Relaxed structures from a DFT study of Si in place of Al paired with C in place of N at the 180° domain wall on (21-30) in wurtzite AlN

They can include metastable forms and reference structures, such as a clean host or a free molecule. Learned potentials proposed many of the starting structures, and made any amorphous part.

The defect with the wall at one place (Al107CN107Si), relaxed in r2SCAN+rVV10:
216
Lattice="9.9454 0 0 0 8.2116 0 -0.0002 2.931 27.5021" pbc="T T T"
N 2.642 0.239 0.374
N 7.617 0.238 0.378
Al 4.557 0.251 0.38
Al 9.531 0.251 0.379
N 0.155 1.983 0.714
Al 2.071 1.97 0.717
N 5.128 1.982 0.715
Al 7.044 1.969 0.718
N 2.638 5.525 1.397
Al 4.559 5.528 1.405
N 7.612 5.525 1.398
Al 9.532 5.528 1.405
N 0.169 7.278 1.711
Al 2.056 7.271 1.702
N 5.141 7.278 1.712
Al 7.029 7.271 1.704
N 2.652 2.588 2.39
Al 4.543 2.586 2.385
N 7.625 2.587 2.39
Al 9.516 2.586 2.385
N 0.167 4.34 2.729
Al 2.058 4.345 2.722
N 5.139 4.34 2.729
Al 7.031 4.344 2.722
N 2.648 7.864 3.402
Al 4.545 7.867 3.407
N 7.621 7.864 3.402
Al 9.518 7.867 3.407
N 0.162 1.413 3.744
Al 2.06 1.411 3.744
N 5.135 1.413 3.744
Al 7.033 1.41 3.744
N 2.648 4.928 4.42
Al 4.545 4.928 4.423
N 7.621 4.928 4.419
Al 9.518 4.928 4.423
N 0.162 6.689 4.756
Al 2.061 6.689 4.755
N 5.135 6.689 4.756
Al 7.034 6.689 4.755
N 2.648 1.997 5.438
Al 4.547 1.997 5.439
N 7.621 1.997 5.438
Al 9.52 1.997 5.439
N 0.162 3.758 5.776
Al 2.059 3.758 5.772
N 5.135 3.757 5.775
Al 7.032 3.757 5.771
N 7.621 7.272 6.45
N 2.648 7.273 6.451
Al 4.546 7.275 6.45
Al 9.519 7.275 6.45
N 0.161 0.822 6.793
Al 2.058 0.82 6.788
N 5.134 0.821 6.793
Al 7.031 0.819 6.787
N 2.652 4.346 7.466
Al 4.544 4.341 7.472
N 7.625 4.346 7.464
Al 9.517 4.341 7.473
N 0.166 6.098 7.805
Al 2.057 6.1 7.809
N 5.138 6.098 7.805
Al 7.029 6.099 7.807
N 2.655 1.409 8.483
Al 4.542 1.415 8.492
N 7.628 1.408 8.482
Al 9.514 1.415 8.492
N 0.152 3.161 8.799
Al 2.072 3.159 8.79
N 5.124 3.161 8.797
Al 7.044 3.157 8.787
N 2.641 6.704 9.48
Al 4.556 6.716 9.477
N 7.616 6.703 9.476
Al 9.531 6.717 9.478
N 0.156 8.448 9.822
Al 2.071 8.436 9.815
N 5.128 8.447 9.82
Al 7.043 8.434 9.812
Al 0.256 3.77 10.577
N 2.17 3.758 10.571
Al 5.229 3.77 10.575
N 7.144 3.757 10.566
Al 2.742 5.489 10.914
N 4.657 5.502 10.91
Al 7.714 5.488 10.907
N 9.63 5.502 10.915
Al 0.254 9.047 11.602
N 2.174 9.045 11.594
Al 5.228 9.047 11.601
N 7.149 9.042 11.589
Al 2.758 2.579 11.899
N 4.644 2.585 11.906
Al 7.73 2.577 11.894
N 9.618 2.586 11.91
Al 0.269 6.106 12.586
N 2.159 6.108 12.586
Al 5.243 6.106 12.581
N 7.134 6.107 12.574
Al 2.755 7.865 12.919
N 4.646 7.86 12.926
Al 7.726 7.861 12.917
N 9.619 7.862 12.929
Al 0.271 3.176 13.604
N 2.166 3.174 13.599
Al 5.241 3.175 13.602
N 7.138 3.17 13.586
Al 2.756 4.933 13.939
N 4.651 4.934 13.939
Al 7.721 4.929 13.929
N 9.623 4.931 13.953
N 7.139 8.445 14.61
Al 0.264 8.455 14.621
N 2.161 8.451 14.617
Al 5.244 8.45 14.621
Al 7.719 1.996 14.943
Al 2.755 1.999 14.951
N 4.651 1.999 14.953
N 9.623 2.011 14.964
Al 0.27 5.536 15.633
N 2.155 5.528 15.627
Al 5.239 5.512 15.642
N 7.142 5.517 15.603
Al 2.761 7.282 15.968
N 4.655 7.278 15.974
Al 7.71 7.276 15.98
N 9.614 7.28 15.974
N 2.154 2.578 16.648
N 7.144 2.586 16.619
Al 0.269 2.572 16.66
Al 5.24 2.6 16.65
Al 2.72 4.342 16.971
N 4.591 4.345 16.98
Al 7.705 4.356 16.996
N 9.682 4.373 17.068
Al 0.267 7.864 17.649
N 2.154 7.87 17.656
Al 5.242 7.86 17.675
N 7.143 7.898 17.668
Al 2.764 9.623 18
N 4.656 9.629 18.003
Al 7.707 9.65 18.006
N 9.615 9.616 18.009
Si 0.238 4.935 18.68
N 2.034 4.934 18.679
Al 5.236 4.935 18.679
C 7.129 4.939 18.678
N 9.681 6.612 19.003
Al 2.72 6.709 19.021
N 4.591 6.701 19.02
Al 7.705 6.686 19.017
Al 0.273 10.205 19.683
N 2.156 10.203 19.691
Al 5.239 10.227 19.699
N 7.142 10.204 19.718
Al 2.721 3.751 20.044
N 4.591 3.758 20.037
Al 7.705 3.775 20.025
N 9.682 3.816 19.969
Al 0.27 7.276 20.725
N 2.154 7.28 20.721
Al 5.24 7.276 20.699
N 7.144 7.3 20.724
N 9.624 9.043 21.037
Al 2.759 9.038 21.052
N 4.65 9.039 21.05
Al 7.717 9.043 21.061
Al 5.238 4.341 21.714
Al 0.27 4.362 21.732
N 2.155 4.351 21.733
N 7.142 4.331 21.751
Al 2.761 6.106 22.069
N 4.655 6.104 22.063
Al 7.711 6.1 22.058
N 9.615 6.108 22.063
Al 0.267 9.622 22.742
N 2.164 9.625 22.743
Al 5.238 9.623 22.746
N 7.138 9.624 22.759
Al 2.757 3.173 23.079
N 4.65 3.173 23.081
Al 7.722 3.169 23.089
N 9.624 3.173 23.063
Al 0.264 6.691 23.759
N 2.163 6.688 23.759
Al 5.241 6.689 23.756
N 7.138 6.685 23.761
Al 2.755 8.446 24.095
N 4.65 8.447 24.1
Al 7.725 8.442 24.098
N 9.624 8.449 24.096
Al 0.267 3.755 24.773
N 2.158 3.76 24.771
Al 5.241 3.755 24.777
N 7.133 3.758 24.782
Al 2.756 5.514 25.116
N 4.646 5.512 25.112
Al 7.727 5.512 25.117
N 9.619 5.511 25.109
Al 0.271 9.04 25.797
N 2.157 9.034 25.789
Al 5.243 9.04 25.799
N 7.13 9.032 25.794
Al 2.74 10.784 26.096
N 4.66 10.786 26.104
Al 7.712 10.781 26.1
N 9.633 10.787 26.1
Al 0.255 6.129 26.783
N 2.17 6.117 26.786
Al 5.229 6.129 26.784
N 7.144 6.116 26.788
Al 2.742 7.848 27.12
Al 7.714 7.847 27.123
N 4.656 7.86 27.127
N 9.629 7.86 27.125

The defect with the wall at one place (Al107CN107Si), relaxed in r2SCAN+rVV10:
216
Lattice="9.9454 0 0 0 8.2116 0 -0.0002 2.931 27.5021" pbc="T T T"
N 2.641 0.239 0.376
N 7.614 0.239 0.373
Al 4.556 0.251 0.38
Al 9.529 0.251 0.384
N 0.156 1.983 0.724
Al 2.07 1.97 0.72
N 5.126 1.984 0.713
Al 7.043 1.97 0.714
N 2.637 5.525 1.399
Al 4.558 5.528 1.405
N 7.61 5.525 1.396
Al 9.53 5.528 1.409
N 0.168 7.279 1.718
Al 2.055 7.272 1.705
N 5.14 7.278 1.71
Al 7.027 7.271 1.7
N 2.649 2.589 2.393
Al 4.541 2.588 2.383
N 7.627 2.589 2.381
Al 9.516 2.587 2.396
N 0.166 4.344 2.738
Al 2.058 4.347 2.726
N 5.138 4.34 2.729
Al 7.031 4.343 2.722
N 2.648 7.866 3.403
Al 4.545 7.868 3.406
N 7.619 7.864 3.395
Al 9.514 7.869 3.413
Al 2.062 1.412 3.748
N 5.132 1.416 3.738
Al 7.031 1.413 3.733
N 0.164 1.412 3.766
N 2.647 4.932 4.423
Al 4.546 4.93 4.423
N 7.622 4.927 4.416
Al 9.515 4.937 4.431
Al 7.033 6.687 4.749
N 0.164 6.705 4.775
Al 2.063 6.694 4.759
N 5.132 6.69 4.754
N 2.646 2.001 5.44
Al 4.549 2.001 5.433
N 7.624 2.003 5.408
Al 9.51 2.007 5.453
N 0.164 3.759 5.782
Al 2.062 3.761 5.777
N 5.135 3.76 5.777
Al 7.036 3.759 5.781
Al 4.548 7.281 6.449
N 7.626 7.271 6.428
N 2.644 7.28 6.455
Al 9.511 7.277 6.472
Al 2.096 0.833 6.808
N 5.129 0.824 6.775
Al 7.037 0.828 6.778
N 0.175 0.856 6.886
N 2.647 4.346 7.47
Al 9.508 4.334 7.466
Al 4.551 4.352 7.47
N 7.623 4.377 7.466
N 0.166 6.092 7.815
Al 2.064 6.104 7.809
N 5.133 6.114 7.807
Al 7.034 6.127 7.808
N 2.693 1.415 8.485
Al 4.596 1.416 8.484
C 7.7 1.418 8.485
Si 9.488 1.415 8.486
N 0.175 3.081 8.806
Al 2.096 3.158 8.82
N 5.129 3.192 8.828
Al 7.037 3.19 8.827
N 2.647 6.695 9.5
Al 4.55 6.693 9.504
N 7.623 6.678 9.518
Al 9.508 6.7 9.489
Al 7.037 8.45 9.849
N 0.175 8.514 9.765
Al 2.097 8.464 9.825
N 5.129 8.444 9.852
N 2.644 3.76 10.516
Al 4.548 3.762 10.52
N 7.626 3.779 10.535
Al 9.511 3.753 10.515
N 0.166 5.523 10.836
Al 2.064 5.521 10.853
N 5.13 5.52 10.863
Al 7.03 5.521 10.868
N 2.646 9.039 11.529
Al 4.549 9.036 11.536
Al 9.511 9.051 11.52
N 7.625 9.029 11.559
N 0.164 2.589 11.865
Al 2.062 2.587 11.871
N 5.135 2.585 11.872
Al 7.035 2.582 11.867
N 2.647 6.104 12.549
Al 9.518 6.102 12.543
Al 4.547 6.105 12.555
N 7.621 6.106 12.562
N 0.164 7.867 12.861
Al 2.061 7.865 12.879
N 5.132 7.865 12.894
Al 7.03 7.863 12.897
N 2.648 3.168 13.564
Al 4.548 3.17 13.564
N 7.62 3.167 13.567
Al 9.515 3.172 13.561
N 0.161 4.93 13.899
Al 2.058 4.927 13.899
N 5.133 4.928 13.908
Al 7.03 4.925 13.903
Al 4.543 8.448 14.588
Al 9.518 8.447 14.573
N 2.65 8.453 14.575
N 7.627 8.451 14.587
N 0.165 1.992 14.912
Al 2.056 1.995 14.921
N 5.138 1.993 14.919
Al 7.029 1.994 14.924
N 2.655 5.514 15.594
Al 4.541 5.521 15.606
N 7.627 5.514 15.599
Al 9.514 5.521 15.601
N 0.153 7.268 15.902
Al 2.072 7.264 15.9
N 5.123 7.267 15.913
Al 7.045 7.263 15.907
N 2.64 2.597 16.591
Al 4.556 2.611 16.591
N 7.614 2.598 16.594
Al 9.529 2.61 16.587
N 0.156 4.341 16.929
Al 2.07 4.329 16.925
N 5.127 4.341 16.934
Al 7.043 4.329 16.928
Al 0.254 7.874 17.684
N 2.169 7.862 17.68
Al 5.227 7.875 17.69
N 7.142 7.863 17.686
Al 2.741 9.593 18.025
N 4.656 9.607 18.024
Al 7.715 9.594 18.026
N 9.63 9.607 18.021
Al 0.253 4.94 18.711
N 2.173 4.937 18.703
Al 5.226 4.941 18.714
N 7.146 4.938 18.706
Al 2.756 6.683 19.01
N 4.642 6.69 19.02
Al 7.729 6.683 19.012
N 9.616 6.69 19.017
Al 0.269 10.21 19.692
N 2.159 10.211 19.697
Al 5.242 10.21 19.694
N 7.133 10.212 19.698
Al 2.753 3.757 20.029
N 4.645 3.752 20.037
Al 7.727 3.757 20.03
N 9.618 3.752 20.035
Al 0.267 7.279 20.714
N 2.164 7.277 20.709
Al 5.24 7.279 20.715
N 7.137 7.277 20.71
Al 2.752 9.035 21.052
N 4.65 9.037 21.052
Al 7.725 9.035 21.052
N 9.623 9.037 21.051
Al 0.267 4.34 21.73
N 2.163 4.341 21.727
Al 5.239 4.341 21.731
N 7.136 4.341 21.727
Al 2.75 6.101 22.063
N 4.65 6.101 22.064
Al 7.724 6.101 22.063
N 9.623 6.101 22.064
Al 0.264 9.621 22.747
N 2.164 9.621 22.746
Al 5.237 9.621 22.747
N 7.136 9.621 22.746
Al 2.753 3.17 23.079
N 4.65 3.17 23.083
Al 7.726 3.17 23.079
N 9.623 3.17 23.083
Al 0.266 6.687 23.759
N 2.164 6.685 23.759
Al 5.238 6.688 23.758
N 7.137 6.685 23.758
Al 2.754 8.443 24.095
N 4.651 8.445 24.1
Al 7.726 8.443 24.095
N 9.623 8.445 24.101
Al 0.268 3.754 24.781
N 2.159 3.758 24.773
Al 5.24 3.754 24.78
N 7.132 3.758 24.773
Al 2.755 5.512 25.117
N 4.646 5.511 25.111
Al 7.728 5.512 25.116
N 9.619 5.511 25.114
Al 0.27 9.039 25.8
N 2.157 9.032 25.791
Al 5.243 9.039 25.799
N 7.13 9.033 25.79
Al 2.739 10.782 26.098
N 4.659 10.785 26.105
Al 7.714 10.782 26.096
N 9.634 10.785 26.107
Al 0.255 6.128 26.788
N 2.17 6.115 26.788
Al 5.227 6.13 26.783
N 7.143 6.117 26.784
Al 2.74 7.848 27.122
Al 7.715 7.848 27.121
N 4.655 7.86 27.127
N 9.63 7.86 27.13

The defect with the wall at one place (Al107CN107Si), relaxed in r2SCAN+rVV10:
216
Lattice="9.9454 0 0 0 8.2116 0 -0.0002 2.931 27.5021" pbc="T T T"
N 2.641 0.237 0.373
Al 4.555 0.249 0.379
N 7.614 0.237 0.373
Al 9.528 0.249 0.379
N 0.154 1.981 0.714
Al 2.069 1.968 0.716
N 5.126 1.981 0.713
Al 7.042 1.968 0.715
N 2.636 5.524 1.395
Al 4.556 5.527 1.403
N 7.609 5.523 1.394
Al 9.53 5.526 1.404
N 0.167 7.276 1.711
Al 2.053 7.27 1.702
N 5.139 7.276 1.71
Al 7.026 7.269 1.7
N 2.65 2.586 2.389
Al 4.54 2.585 2.384
N 7.623 2.586 2.387
Al 9.513 2.585 2.384
N 0.164 4.338 2.729
Al 2.055 4.343 2.721
N 5.136 4.339 2.727
Al 7.028 4.343 2.718
N 2.645 7.863 3.401
Al 4.542 7.865 3.405
N 7.618 7.862 3.399
Al 9.515 7.865 3.406
N 0.159 1.412 3.744
Al 2.057 1.41 3.744
N 5.131 1.412 3.742
Al 7.029 1.408 3.74
N 2.645 4.927 4.419
Al 4.542 4.927 4.421
N 7.619 4.926 4.414
Al 9.515 4.926 4.423
N 0.159 6.687 4.757
Al 2.058 6.688 4.755
N 5.131 6.687 4.754
Al 7.031 6.686 4.751
N 2.644 1.997 5.438
Al 4.544 1.996 5.437
N 7.617 1.995 5.432
Al 9.516 1.996 5.439
N 0.159 3.756 5.779
Al 2.056 3.757 5.771
N 5.13 3.756 5.773
Al 7.028 3.756 5.764
Al 4.542 7.274 6.449
N 7.617 7.27 6.445
N 2.644 7.272 6.451
Al 9.515 7.274 6.45
N 0.159 0.821 6.794
Al 2.056 0.819 6.788
N 5.128 0.82 6.79
Al 7.025 0.816 6.779
N 2.646 4.345 7.466
Al 4.54 4.34 7.473
N 7.623 4.344 7.452
Al 9.512 4.342 7.476
N 0.163 6.1 7.81
Al 2.055 6.101 7.811
N 5.134 6.097 7.801
Al 7.026 6.095 7.803
N 2.649 1.409 8.486
Al 4.539 1.415 8.492
N 7.624 1.404 8.467
Al 9.506 1.414 8.489
N 0.142 3.159 8.812
Al 2.068 3.159 8.791
N 5.12 3.161 8.796
Al 7.041 3.155 8.773
N 2.643 6.705 9.481
Al 4.563 6.718 9.477
N 7.609 6.697 9.472
Al 9.516 6.721 9.479
Al 2.067 8.435 9.816
Al 7.042 8.431 9.8
N 0.146 8.457 9.831
N 5.127 8.45 9.819
N 7.165 3.752 10.534
Al 0.258 3.789 10.579
N 2.159 3.769 10.569
Al 5.241 3.762 10.583
Al 2.757 5.491 10.911
N 4.669 5.501 10.91
Al 7.7 5.488 10.92
N 9.621 5.507 10.914
Al 0.255 9.036 11.615
N 2.162 9.038 11.597
N 7.175 9.043 11.557
Al 5.243 9.064 11.601
Al 2.73 2.575 11.881
N 4.593 2.585 11.897
Al 7.719 2.592 11.911
N 9.68 2.616 11.994
Al 0.276 6.107 12.565
N 2.156 6.115 12.576
Al 5.249 6.103 12.589
N 7.142 6.141 12.587
Al 2.771 7.866 12.915
N 4.658 7.868 12.922
Al 7.715 7.889 12.922
N 9.616 7.85 12.935
Si 0.246 3.179 13.605
N 2.04 3.176 13.598
Al 5.241 3.18 13.601
C 7.134 3.18 13.594
Al 2.724 4.949 13.942
N 4.595 4.944 13.938
Al 7.709 4.927 13.937
N 9.687 4.855 13.924
Al 0.279 8.444 14.607
N 2.162 8.442 14.611
N 7.146 8.444 14.636
Al 5.244 8.466 14.62
Al 7.708 2.015 14.943
N 9.687 2.056 14.889
Al 2.724 1.99 14.963
N 4.596 1.998 14.955
Al 0.274 5.517 15.645
N 2.158 5.521 15.641
Al 5.244 5.517 15.618
N 7.148 5.541 15.643
Al 2.763 7.279 15.971
N 4.654 7.279 15.969
Al 7.721 7.284 15.98
N 9.627 7.283 15.958
Al 5.242 2.582 16.634
Al 0.275 2.603 16.653
N 2.159 2.591 16.653
N 7.146 2.571 16.67
Al 2.765 4.347 16.988
N 4.659 4.345 16.981
Al 7.715 4.34 16.977
N 9.619 4.348 16.983
Al 0.272 7.862 17.66
N 2.167 7.865 17.662
Al 5.243 7.863 17.663
N 7.141 7.864 17.676
Al 2.759 9.624 18.002
N 4.653 9.624 18
Al 7.724 9.62 18.011
N 9.627 9.624 17.983
Al 0.267 4.931 18.679
N 2.166 4.931 18.677
Al 5.244 4.929 18.676
N 7.141 4.928 18.68
Al 2.756 6.69 19.017
N 4.653 6.689 19.017
Al 7.726 6.686 19.02
N 9.626 6.691 19.014
Al 0.268 10.207 19.689
N 2.165 10.208 19.693
Al 5.242 10.208 19.693
N 7.141 10.206 19.704
Al 2.755 3.756 20.031
N 4.652 3.756 20.031
Al 7.726 3.755 20.032
N 9.625 3.755 20.029
Al 0.268 7.275 20.709
N 2.166 7.275 20.71
Al 5.241 7.275 20.71
N 7.139 7.273 20.714
Al 2.755 9.035 21.048
N 4.652 9.035 21.049
N 9.625 9.035 21.045
Al 7.726 9.032 21.053
Al 0.267 4.34 21.724
N 2.165 4.342 21.724
Al 5.24 4.341 21.725
N 7.138 4.341 21.726
Al 2.754 6.101 22.064
N 4.651 6.101 22.064
Al 7.726 6.1 22.066
N 9.625 6.1 22.062
Al 0.266 9.62 22.742
N 2.165 9.62 22.743
Al 5.239 9.62 22.744
N 7.138 9.619 22.746
Al 2.755 3.169 23.076
N 4.651 3.169 23.079
Al 7.727 3.168 23.077
N 9.624 3.169 23.078
Al 0.267 6.686 23.756
N 2.165 6.684 23.757
Al 5.239 6.687 23.756
N 7.138 6.684 23.759
Al 2.755 8.443 24.093
N 4.651 8.445 24.098
Al 7.727 8.442 24.094
N 9.624 8.445 24.097
Al 0.268 3.753 24.776
N 2.16 3.757 24.77
Al 5.241 3.753 24.777
N 7.133 3.757 24.771
Al 2.756 5.511 25.115
N 4.646 5.51 25.11
Al 7.729 5.511 25.116
N 9.619 5.509 25.11
Al 0.27 9.038 25.797
N 2.157 9.031 25.788
Al 5.243 9.038 25.797
N 7.13 9.031 25.789
Al 2.74 10.781 26.094
N 4.66 10.784 26.103
Al 7.713 10.781 26.095
N 9.633 10.784 26.103
Al 0.255 6.128 26.783
N 2.17 6.114 26.785
Al 5.227 6.128 26.782
N 7.143 6.114 26.785
Al 2.74 7.847 27.119
Al 7.714 7.846 27.119
N 4.655 7.859 27.125
N 9.629 7.859 27.125

The defect with the wall at one place (Al107CN107Si), relaxed in r2SCAN+rVV10:
216
Lattice="9.9454 0 0 0 8.2116 0 -0.0002 2.931 27.5021" pbc="T T T"
N 2.642 0.237 0.373
Al 4.557 0.249 0.379
N 7.615 0.237 0.373
Al 9.53 0.249 0.379
N 0.155 1.982 0.713
Al 2.07 1.968 0.716
N 5.127 1.981 0.713
Al 7.043 1.968 0.715
N 2.638 5.523 1.396
Al 4.558 5.526 1.404
N 7.611 5.523 1.395
Al 9.531 5.526 1.404
N 0.168 7.276 1.711
Al 2.055 7.27 1.702
N 5.141 7.276 1.711
Al 7.028 7.269 1.701
N 2.651 2.587 2.388
Al 4.542 2.585 2.383
N 7.624 2.586 2.387
Al 9.515 2.585 2.383
N 0.166 4.339 2.729
Al 2.058 4.344 2.722
N 5.138 4.339 2.729
Al 7.03 4.343 2.72
N 2.647 7.863 3.401
Al 4.544 7.864 3.406
N 7.62 7.862 3.4
Al 9.516 7.865 3.406
N 0.161 1.412 3.741
Al 2.059 1.409 3.742
N 5.133 1.412 3.741
Al 7.031 1.409 3.739
N 2.647 4.928 4.42
Al 4.544 4.927 4.423
N 7.62 4.926 4.417
Al 9.517 4.927 4.423
N 0.161 6.688 4.757
Al 2.06 6.689 4.755
N 5.133 6.688 4.757
Al 7.033 6.687 4.754
N 2.647 1.997 5.434
Al 4.545 1.995 5.435
N 7.621 1.995 5.43
Al 9.518 1.996 5.434
N 0.162 3.755 5.777
Al 2.06 3.756 5.773
N 5.134 3.754 5.776
Al 7.032 3.753 5.77
N 7.619 7.272 6.449
N 2.647 7.275 6.452
Al 4.547 7.273 6.455
Al 9.518 7.274 6.453
N 0.162 0.824 6.79
Al 2.059 0.824 6.787
N 5.132 0.823 6.789
Al 7.029 0.821 6.78
N 2.648 4.341 7.467
Al 4.547 4.34 7.471
N 7.62 4.337 7.46
Al 9.516 4.343 7.469
N 0.162 6.103 7.811
Al 2.06 6.1 7.803
N 5.132 6.099 7.809
Al 7.029 6.093 7.801
N 2.652 1.414 8.482
Al 4.545 1.406 8.491
N 7.622 1.409 8.469
Al 9.51 1.411 8.482
N 0.169 3.162 8.826
Al 2.056 3.168 8.82
N 5.137 3.164 8.83
Al 7.032 3.164 8.821
N 2.656 6.693 9.498
Al 4.548 6.69 9.514
N 7.623 6.678 9.493
Al 9.504 6.702 9.504
Al 2.069 8.441 9.806
N 5.123 8.438 9.815
Al 7.043 8.429 9.794
N 0.141 8.454 9.822
N 2.617 3.78 10.493
Al 4.539 3.777 10.505
N 7.656 3.764 10.47
Al 9.546 3.798 10.493
N 0.154 5.528 10.833
Al 2.068 5.516 10.825
N 5.135 5.503 10.841
Al 7.056 5.49 10.841
Al 0.252 9.04 11.604
N 2.151 9.028 11.591
N 7.166 9.04 11.552
Al 5.239 9.063 11.594
Al 2.698 2.554 11.915
N 4.583 2.555 11.93
Al 7.698 2.573 11.934
N 9.699 2.611 12.001
Al 0.252 6.119 12.603
N 2.161 6.122 12.604
Al 5.237 6.107 12.624
N 7.163 6.143 12.606
Al 2.771 7.859 12.911
N 4.655 7.866 12.92
Al 7.715 7.886 12.918
N 9.609 7.861 12.931
Si 0.244 3.179 13.598
N 2.033 3.181 13.603
Al 5.237 3.175 13.593
C 7.125 3.184 13.597
N 4.591 4.936 13.939
Al 7.71 4.928 13.932
N 9.677 4.851 13.924
Al 2.725 4.952 13.937
N 2.16 8.447 14.608
N 7.144 8.446 14.633
Al 0.278 8.452 14.605
Al 5.242 8.469 14.62
Al 7.704 2.016 14.943
N 9.683 2.061 14.888
Al 2.725 1.991 14.967
N 4.594 1.999 14.959
Al 0.273 5.517 15.647
N 2.156 5.519 15.64
Al 5.244 5.514 15.62
N 7.146 5.539 15.643
Al 2.76 7.279 15.967
N 4.652 7.278 15.966
Al 7.718 7.284 15.977
N 9.626 7.285 15.953
Al 5.241 2.582 16.634
Al 0.272 2.604 16.651
N 2.156 2.592 16.654
N 7.145 2.572 16.67
Al 2.762 4.348 16.988
N 4.657 4.345 16.983
Al 7.713 4.341 16.977
N 9.617 4.349 16.983
Al 0.27 7.863 17.658
N 2.166 7.865 17.66
Al 5.241 7.863 17.661
N 7.139 7.864 17.674
Al 2.757 9.624 18.002
N 4.652 9.623 18
Al 7.723 9.62 18.01
N 9.625 9.624 17.982
Al 0.266 4.931 18.679
N 2.164 4.931 18.678
Al 5.243 4.929 18.677
N 7.139 4.928 18.68
Al 2.755 6.69 19.016
N 4.652 6.689 19.016
Al 7.725 6.687 19.018
N 9.625 6.692 19.012
Al 0.267 10.207 19.688
N 2.164 10.208 19.693
Al 5.241 10.208 19.693
N 7.14 10.206 19.704
Al 2.754 3.756 20.031
N 4.651 3.756 20.031
Al 7.725 3.755 20.032
N 9.624 3.755 20.029
Al 0.268 7.275 20.708
N 2.165 7.275 20.709
Al 5.24 7.275 20.709
N 7.138 7.274 20.713
Al 2.754 9.035 21.048
N 4.651 9.035 21.049
N 9.625 9.035 21.045
Al 7.726 9.033 21.052
Al 0.267 4.34 21.724
N 2.165 4.342 21.724
Al 5.24 4.341 21.725
N 7.138 4.341 21.726
Al 2.753 6.101 22.063
N 4.651 6.101 22.064
Al 7.726 6.1 22.065
N 9.624 6.1 22.062
Al 0.266 9.62 22.742
N 2.165 9.62 22.743
Al 5.239 9.62 22.744
N 7.138 9.619 22.746
Al 2.755 3.169 23.076
N 4.651 3.169 23.079
Al 7.727 3.168 23.077
N 9.624 3.169 23.078
Al 0.267 6.687 23.755
N 2.165 6.684 23.757
Al 5.239 6.687 23.756
N 7.138 6.684 23.758
Al 2.755 8.443 24.093
N 4.652 8.445 24.099
Al 7.728 8.442 24.094
N 9.625 8.445 24.097
Al 0.268 3.753 24.776
N 2.16 3.757 24.77
Al 5.241 3.753 24.777
N 7.133 3.757 24.771
Al 2.756 5.511 25.115
N 4.647 5.51 25.11
Al 7.729 5.511 25.115
N 9.62 5.51 25.11
Al 0.271 9.038 25.797
N 2.158 9.031 25.788
Al 5.244 9.038 25.797
N 7.13 9.031 25.789
Al 2.74 10.781 26.095
N 4.661 10.784 26.103
Al 7.713 10.781 26.095
N 9.633 10.784 26.103
Al 0.256 6.128 26.782
N 2.171 6.114 26.785
Al 5.228 6.128 26.782
N 7.144 6.114 26.785
Al 2.742 7.847 27.119
Al 7.715 7.846 27.12
N 4.657 7.859 27.126
N 9.63 7.859 27.125
